Relaxed surfaces of GeIr5Co2 (Amm2)

Miller indices refer to the conventional cell with roughly a = 4.3 Å, b = 5.4 Å, c = 9.2 Å. A slab's termination, or an adsorbate's site, needn't be the most stable one. Unless it was free, the lattice is the bulk crystal's, which may come from another functional.

A (011) slab (8 Co, 4 Ge and 20 Ir atoms), relaxed in RPBE with the first 16 atoms held:
32
Lattice="4.3347 0 0 0 10.847 0 0 0 22.2852" pbc="T T F"
Ir 2.167 1.46 9.532
Co 2.167 4.205 9.516
Ir 2.167 6.883 9.532
Co 2.167 9.629 9.516
Ge 0 2.839 10.325
Ge 0 8.262 10.325
Ir 0 0.067 10.37
Ir 0 5.491 10.37
Co 2.167 0.141 11.922
Ir 2.167 2.871 11.915
Co 2.167 5.565 11.922
Ir 2.167 8.294 11.915
Ir 0 1.467 12.734
Ir 0 4.24 12.706
Ir 0 6.89 12.734
Ir 0 9.664 12.706
Ir 2.167 0.082 7.312
Ir 2.167 5.505 7.312
Co 2.167 2.88 7.368
Co 2.167 8.304 7.368
Ir 0 1.568 7.884
Ir 0 4.164 7.868
Ir 0 6.992 7.884
Ir 0 9.588 7.868
Co 2.167 1.57 14.204
Co 2.167 6.994 14.204
Ir 2.167 4.321 14.345
Ir 2.167 9.744 14.345
Ir 0 2.787 15.016
Ir 0 8.21 15.016
Ge 0 0.174 15.077
Ge 0 5.598 15.077

A (011) slab (8 Co, 4 Ge and 20 Ir atoms), relaxed in RPBE with the first 16 atoms held:
32
Lattice="4.3347 0 0 0 10.847 0 0 0 22.2852" pbc="T T F"
Ir 2.167 0.082 6.062
Co 2.167 2.88 6.118
Ir 2.167 5.505 6.062
Co 2.167 8.304 6.118
Ir 0 1.568 6.634
Ir 0 4.164 6.618
Ir 0 6.992 6.634
Ir 0 9.588 6.618
Ir 2.167 1.46 8.282
Co 2.167 4.205 8.266
Ir 2.167 6.883 8.282
Co 2.167 9.629 8.266
Ir 0 0.067 9.12
Ge 0 2.839 9.075
Ir 0 5.491 9.12
Ge 0 8.262 9.075
Ir 2.167 3.006 10.646
Ir 2.167 8.429 10.646
Co 2.167 0.214 10.695
Co 2.167 5.637 10.695
Ir 0 1.56 11.336
Ir 0 6.984 11.336
Ir 0 4.351 11.528
Ir 0 9.774 11.528
Co 2.167 1.598 12.89
Co 2.167 7.022 12.89
Ir 2.167 4.334 13.13
Ir 2.167 9.758 13.13
Ir 0 2.72 13.724
Ir 0 8.144 13.724
Ge 0 0.162 13.85
Ge 0 5.586 13.85

A (011) slab (8 Co, 4 Ge and 20 Ir atoms), relaxed in RPBE with the first 16 atoms held:
32
Lattice="4.3347 0 0 0 10.847 0 0 0 22.2852" pbc="T T F"
Ge 0 0.174 5.958
Ir 0 2.787 6.019
Ge 0 5.598 5.958
Ir 0 8.21 6.019
Ir 2.167 4.321 6.69
Ir 2.167 9.744 6.69
Co 2.167 1.57 6.831
Co 2.167 6.994 6.831
Ir 0 1.467 8.302
Ir 0 4.24 8.329
Ir 0 6.89 8.302
Ir 0 9.664 8.329
Co 2.167 0.141 9.113
Ir 2.167 2.871 9.12
Co 2.167 5.565 9.113
Ir 2.167 8.294 9.12
Ir 0 0.054 10.671
Ge 0 2.849 10.721
Ir 0 5.478 10.671
Ge 0 8.272 10.721
Ir 2.167 1.483 11.444
Ir 2.167 6.906 11.444
Co 2.167 4.191 11.473
Co 2.167 9.615 11.473
Ir 0 1.583 13.113
Ir 0 7.007 13.113
Ir 0 4.182 13.155
Ir 0 9.605 13.155
Co 2.167 2.883 13.637
Co 2.167 8.307 13.637
Ir 2.167 0.097 13.679
Ir 2.167 5.52 13.679

A (011) slab with N added as an adsorbate (16 Co, 8 Ge, 40 Ir and 1 N atoms, net moment 0.5 μB), relaxed in RPBE with the first 32 atoms held:
65
Lattice="8.6693 0 0 0 10.847 0 0 0 22.2852" pbc="T T F"
Ge 0 0.174 5.958
Ge 4.335 0.174 5.958
Ir 0 2.787 6.019
Ir 4.335 2.787 6.019
Ge 0 5.598 5.958
Ge 4.335 5.598 5.958
Ir 0 8.21 6.019
Ir 4.335 8.21 6.019
Ir 2.167 4.321 6.69
Ir 6.502 4.321 6.69
Ir 2.167 9.744 6.69
Ir 6.502 9.744 6.69
Co 2.167 1.57 6.831
Co 6.502 1.57 6.831
Co 2.167 6.994 6.831
Co 6.502 6.994 6.831
Ir 0 1.467 8.302
Ir 4.335 1.467 8.302
Ir 0 4.24 8.329
Ir 4.335 4.24 8.329
Ir 0 6.89 8.302
Ir 4.335 6.89 8.302
Ir 0 9.664 8.329
Ir 4.335 9.664 8.329
Co 2.167 0.141 9.113
Co 6.502 0.141 9.113
Ir 2.167 2.871 9.12
Ir 6.502 2.871 9.12
Co 2.167 5.565 9.113
Co 6.502 5.565 9.113
Ir 2.167 8.294 9.12
Ir 6.502 8.294 9.12
Ir 8.66 0.005 10.683
Ir 4.328 0.08 10.673
Ge 4.338 2.82 10.7
Ge 8.661 2.835 10.718
Ir 4.331 5.466 10.663
Ir 8.662 5.473 10.665
Ge 8.666 8.248 10.711
Ge 4.331 8.283 10.707
Ir 2.098 1.495 11.443
Ir 2.171 6.895 11.434
Ir 6.478 6.895 11.436
Ir 6.564 1.482 11.478
Co 2.176 4.191 11.468
Co 6.484 4.183 11.475
Co 2.152 9.607 11.478
Co 6.509 9.608 11.502
Ir 4.321 1.605 13.059
Ir 8.654 4.126 13.098
Ir 4.329 4.194 13.147
Ir 4.323 6.958 13.12
Ir 8.657 7.017 13.087
Ir 4.311 9.555 13.106
Ir 8.641 1.503 13.325
Ir 8.616 9.611 13.298
Co 2.193 2.936 13.63
Co 2.19 8.21 13.649
Co 6.47 8.245 13.643
Ir 2.236 0.11 13.669
Ir 6.354 0.087 13.699
Co 6.469 2.909 13.651
Ir 2.129 5.524 13.675
Ir 6.514 5.52 13.681
N 0.528 0.119 14.638

A (011) slab with N added as an adsorbate (16 Co, 8 Ge, 40 Ir and 1 N atoms, net moment 0.8 μB), relaxed in RPBE with the first 32 atoms held:
65
Lattice="8.6693 0 0 0 10.847 0 0 0 22.2852" pbc="T T F"
Ge 0 0.174 5.958
Ge 4.335 0.174 5.958
Ir 0 2.787 6.019
Ir 4.335 2.787 6.019
Ge 0 5.598 5.958
Ge 4.335 5.598 5.958
Ir 0 8.21 6.019
Ir 4.335 8.21 6.019
Ir 2.167 4.321 6.69
Ir 6.502 4.321 6.69
Ir 2.167 9.744 6.69
Ir 6.502 9.744 6.69
Co 2.167 1.57 6.831
Co 6.502 1.57 6.831
Co 2.167 6.994 6.831
Co 6.502 6.994 6.831
Ir 0 1.467 8.302
Ir 4.335 1.467 8.302
Ir 0 4.24 8.329
Ir 4.335 4.24 8.329
Ir 0 6.89 8.302
Ir 4.335 6.89 8.302
Ir 0 9.664 8.329
Ir 4.335 9.664 8.329
Co 2.167 0.141 9.113
Co 6.502 0.141 9.113
Ir 2.167 2.871 9.12
Ir 6.502 2.871 9.12
Co 2.167 5.565 9.113
Co 6.502 5.565 9.113
Ir 2.167 8.294 9.12
Ir 6.502 8.294 9.12
Ir 4.331 0.045 10.671
Ir 0.003 0.063 10.666
Ge 0.006 2.865 10.734
Ge 4.327 2.85 10.707
Ir 0.007 5.435 10.703
Ir 4.332 5.487 10.671
Ge 4.333 8.267 10.699
Ge 8.668 8.287 10.718
Ir 6.487 1.49 11.43
Ir 2.128 6.892 11.436
Ir 6.523 6.907 11.431
Ir 2.173 1.502 11.453
Co 2.182 4.224 11.476
Co 6.491 4.194 11.474
Co 2.163 9.628 11.474
Co 6.507 9.625 11.466
Ir 4.348 1.589 13.117
Ir 8.652 1.588 13.067
Ir 4.35 4.19 13.115
Ir 4.34 7.05 13.072
Ir 8.666 7.036 13.111
Ir 0.015 9.635 13.162
Ir 4.345 9.629 13.152
Ir 0.006 4.228 13.39
Co 6.503 2.899 13.608
Co 2.181 8.332 13.647
Co 6.523 8.349 13.628
Ir 2.185 0.127 13.687
Ir 6.507 0.109 13.676
Co 2.203 2.752 13.739
Ir 6.484 5.53 13.663
Ir 2.252 5.708 13.798
N 1.458 4.17 14.642

A (011) slab with N added as an adsorbate (16 Co, 8 Ge, 40 Ir and 1 N atoms, net moment 1.1 μB), relaxed in RPBE with the first 32 atoms held:
65
Lattice="8.6693 0 0 0 10.847 0 0 0 22.2852" pbc="T T F"
Ir 2.167 0.082 6.062
Ir 6.502 0.082 6.062
Co 2.167 2.88 6.118
Co 6.502 2.88 6.118
Ir 2.167 5.505 6.062
Ir 6.502 5.505 6.062
Co 2.167 8.304 6.118
Co 6.502 8.304 6.118
Ir 0 1.568 6.634
Ir 4.335 1.568 6.634
Ir 0 4.164 6.618
Ir 4.335 4.164 6.618
Ir 0 6.992 6.634
Ir 4.335 6.992 6.634
Ir 0 9.588 6.618
Ir 4.335 9.588 6.618
Ir 2.167 1.46 8.282
Ir 6.502 1.46 8.282
Co 2.167 4.205 8.266
Co 6.502 4.205 8.266
Ir 2.167 6.883 8.282
Ir 6.502 6.883 8.282
Co 2.167 9.629 8.266
Co 6.502 9.629 8.266
Ir 0 0.067 9.12
Ir 4.335 0.067 9.12
Ge 0 2.839 9.075
Ge 4.335 2.839 9.075
Ir 0 5.491 9.12
Ir 4.335 5.491 9.12
Ge 0 8.262 9.075
Ge 4.335 8.262 9.075
Co 2.167 0.183 10.647
Ir 2.167 2.999 10.623
Ir 2.167 8.41 10.647
Ir 6.502 8.423 10.644
Co 6.502 0.219 10.71
Ir 6.502 2.999 10.659
Co 6.502 5.623 10.707
Co 2.167 5.655 10.667
Ir 0.007 1.556 11.347
Ir 4.328 1.556 11.347
Ir 0.002 6.982 11.337
Ir 4.332 6.982 11.337
Ir 0.01 4.35 11.534
Ir 4.325 4.35 11.534
Ir 0.005 9.771 11.51
Ir 4.329 9.771 11.51
Co 2.167 1.613 12.863
Co 6.502 1.619 12.933
Co 2.167 7 12.887
Co 6.502 7.033 12.869
Ir 6.502 4.242 13.142
Ir 6.502 9.718 13.109
Ir 2.167 9.754 13.116
Ir 2.167 4.336 13.188
Ir 0.013 8.161 13.724
Ir 4.321 8.161 13.724
Ge 4.359 0.122 13.836
Ge 8.645 0.122 13.836
Ir 0.072 2.7 13.778
Ir 4.263 2.7 13.778
Ge 4.427 5.635 13.814
Ge 8.577 5.635 13.814
N 2.167 2.714 14.336

A (011) slab with O added as an adsorbate (16 Co, 8 Ge, 40 Ir and 1 O atoms, net moment 0.6 μB), relaxed in RPBE with the first 32 atoms held:
65
Lattice="8.6693 0 0 0 10.847 0 0 0 22.2852" pbc="T T F"
Ge 0 0.174 5.958
Ge 4.335 0.174 5.958
Ir 0 2.787 6.019
Ir 4.335 2.787 6.019
Ge 0 5.598 5.958
Ge 4.335 5.598 5.958
Ir 0 8.21 6.019
Ir 4.335 8.21 6.019
Ir 2.167 4.321 6.69
Ir 6.502 4.321 6.69
Ir 2.167 9.744 6.69
Ir 6.502 9.744 6.69
Co 2.167 1.57 6.831
Co 6.502 1.57 6.831
Co 2.167 6.994 6.831
Co 6.502 6.994 6.831
Ir 0 1.467 8.302
Ir 4.335 1.467 8.302
Ir 0 4.24 8.329
Ir 4.335 4.24 8.329
Ir 0 6.89 8.302
Ir 4.335 6.89 8.302
Ir 0 9.664 8.329
Ir 4.335 9.664 8.329
Co 2.167 0.141 9.113
Co 6.502 0.141 9.113
Ir 2.167 2.871 9.12
Ir 6.502 2.871 9.12
Co 2.167 5.565 9.113
Co 6.502 5.565 9.113
Ir 2.167 8.294 9.12
Ir 6.502 8.294 9.12
Ir 4.327 0.042 10.67
Ir 0.001 0.054 10.665
Ge 4.328 2.846 10.713
Ge 0.002 2.866 10.747
Ir 0.004 5.451 10.693
Ir 4.333 5.465 10.674
Ge 4.329 8.263 10.698
Ge 8.666 8.274 10.716
Ir 2.169 1.493 11.447
Ir 6.486 1.483 11.431
Ir 2.143 6.886 11.438
Ir 6.499 6.909 11.434
Co 2.174 4.221 11.48
Co 6.532 4.187 11.493
Co 2.159 9.619 11.476
Co 6.503 9.622 11.468
Ir 4.339 1.581 13.114
Ir 8.652 1.569 13.076
Ir 4.345 4.183 13.123
Ir 4.324 7.024 13.091
Ir 8.668 7.028 13.104
Ir 4.337 9.611 13.144
Ir 0.009 9.622 13.164
Ir 8.653 4.233 13.301
Co 6.501 2.882 13.61
Co 2.174 8.299 13.643
Co 6.514 8.329 13.631
Ir 2.178 0.117 13.684
Ir 6.5 0.101 13.674
Co 2.193 2.752 13.73
Ir 6.479 5.539 13.659
Ir 2.241 5.668 13.793
O 1.368 4.132 14.767

A (011) slab with O added as an adsorbate (16 Co, 8 Ge, 40 Ir and 1 O atoms, net moment 0.2 μB), relaxed in RPBE with the first 32 atoms held:
65
Lattice="8.6693 0 0 0 10.847 0 0 0 22.2852" pbc="T T F"
Ge 0 0.174 5.958
Ge 4.335 0.174 5.958
Ir 0 2.787 6.019
Ir 4.335 2.787 6.019
Ge 0 5.598 5.958
Ge 4.335 5.598 5.958
Ir 0 8.21 6.019
Ir 4.335 8.21 6.019
Ir 2.167 4.321 6.69
Ir 6.502 4.321 6.69
Ir 2.167 9.744 6.69
Ir 6.502 9.744 6.69
Co 2.167 1.57 6.831
Co 6.502 1.57 6.831
Co 2.167 6.994 6.831
Co 6.502 6.994 6.831
Ir 0 1.467 8.302
Ir 4.335 1.467 8.302
Ir 0 4.24 8.329
Ir 4.335 4.24 8.329
Ir 0 6.89 8.302
Ir 4.335 6.89 8.302
Ir 0 9.664 8.329
Ir 4.335 9.664 8.329
Co 2.167 0.141 9.113
Co 6.502 0.141 9.113
Ir 2.167 2.871 9.12
Ir 6.502 2.871 9.12
Co 2.167 5.565 9.113
Co 6.502 5.565 9.113
Ir 2.167 8.294 9.12
Ir 6.502 8.294 9.12
Ir 0.006 0.051 10.68
Ir 4.329 0.051 10.68
Ge 0.002 2.844 10.706
Ge 4.333 2.844 10.706
Ir 0.006 5.455 10.672
Ir 4.329 5.455 10.672
Ge 0.018 8.289 10.686
Ge 4.316 8.289 10.686
Ir 2.167 1.495 11.448
Ir 6.502 1.494 11.442
Ir 2.167 6.876 11.441
Ir 6.502 6.891 11.413
Co 2.167 4.215 11.485
Co 6.502 4.2 11.488
Co 2.167 9.622 11.496
Co 6.502 9.648 11.47
Ir 4.379 7.12 13
Ir 8.625 7.12 13
Ir 0.007 1.685 13.098
Ir 4.327 1.685 13.098
Ir 0.035 4.291 13.181
Ir 4.3 4.291 13.181
Ir 0.016 9.709 13.187
Ir 4.318 9.709 13.187
Co 6.502 2.94 13.624
Co 6.502 8.394 13.623
Ir 2.167 0.167 13.718
Ir 6.502 0.173 13.677
Co 2.167 2.952 13.665
Ir 6.502 5.578 13.665
Ir 2.167 5.596 13.84
Co 2.167 8.374 13.866
O 2.167 7.006 15.105

A (011) slab (16 Co, 8 Ge and 40 Ir atoms), relaxed in RPBE with the first 32 atoms held:
64
Lattice="8.6693 0 0 0 10.847 0 0 0 22.2852" pbc="T T F"
Ge 0 0.174 5.958
Ge 4.335 0.174 5.958
Ir 0 2.787 6.019
Ir 4.335 2.787 6.019
Ge 0 5.598 5.958
Ge 4.335 5.598 5.958
Ir 0 8.21 6.019
Ir 4.335 8.21 6.019
Ir 2.167 4.321 6.69
Ir 6.502 4.321 6.69
Ir 2.167 9.744 6.69
Ir 6.502 9.744 6.69
Co 2.167 1.57 6.831
Co 6.502 1.57 6.831
Co 2.167 6.994 6.831
Co 6.502 6.994 6.831
Ir 0 1.467 8.302
Ir 4.335 1.467 8.302
Ir 0 4.24 8.329
Ir 4.335 4.24 8.329
Ir 0 6.89 8.302
Ir 4.335 6.89 8.302
Ir 0 9.664 8.329
Ir 4.335 9.664 8.329
Co 2.167 0.141 9.113
Co 6.502 0.141 9.113
Ir 2.167 2.871 9.12
Ir 6.502 2.871 9.12
Co 2.167 5.565 9.113
Co 6.502 5.565 9.113
Ir 2.167 8.294 9.12
Ir 6.502 8.294 9.12
Ir 0 0.048 10.673
Ir 4.336 0.046 10.671
Ge 0 2.843 10.716
Ge 4.333 2.848 10.716
Ir 4.335 5.472 10.674
Ir 8.668 5.47 10.671
Ge 0.003 8.27 10.719
Ge 4.334 8.266 10.716
Ir 2.17 1.48 11.443
Ir 6.499 1.482 11.442
Ir 2.165 6.905 11.443
Ir 6.503 6.907 11.443
Co 2.165 4.194 11.478
Co 6.502 4.189 11.478
Co 2.169 9.616 11.48
Co 6.503 9.614 11.478
Ir -0.001 1.596 13.108
Ir 4.334 1.598 13.109
Ir 0.001 7.022 13.111
Ir 4.333 7.02 13.111
Ir 4.332 4.195 13.158
Ir 8.668 4.195 13.155
Ir 0.001 9.619 13.156
Ir 4.333 9.618 13.153
Co 2.167 2.886 13.641
Co 6.501 2.89 13.638
Co 2.169 8.309 13.645
Co 6.502 8.315 13.64
Ir 2.167 0.112 13.687
Ir 6.5 0.112 13.685
Ir 2.166 5.535 13.687
Ir 6.5 5.534 13.68
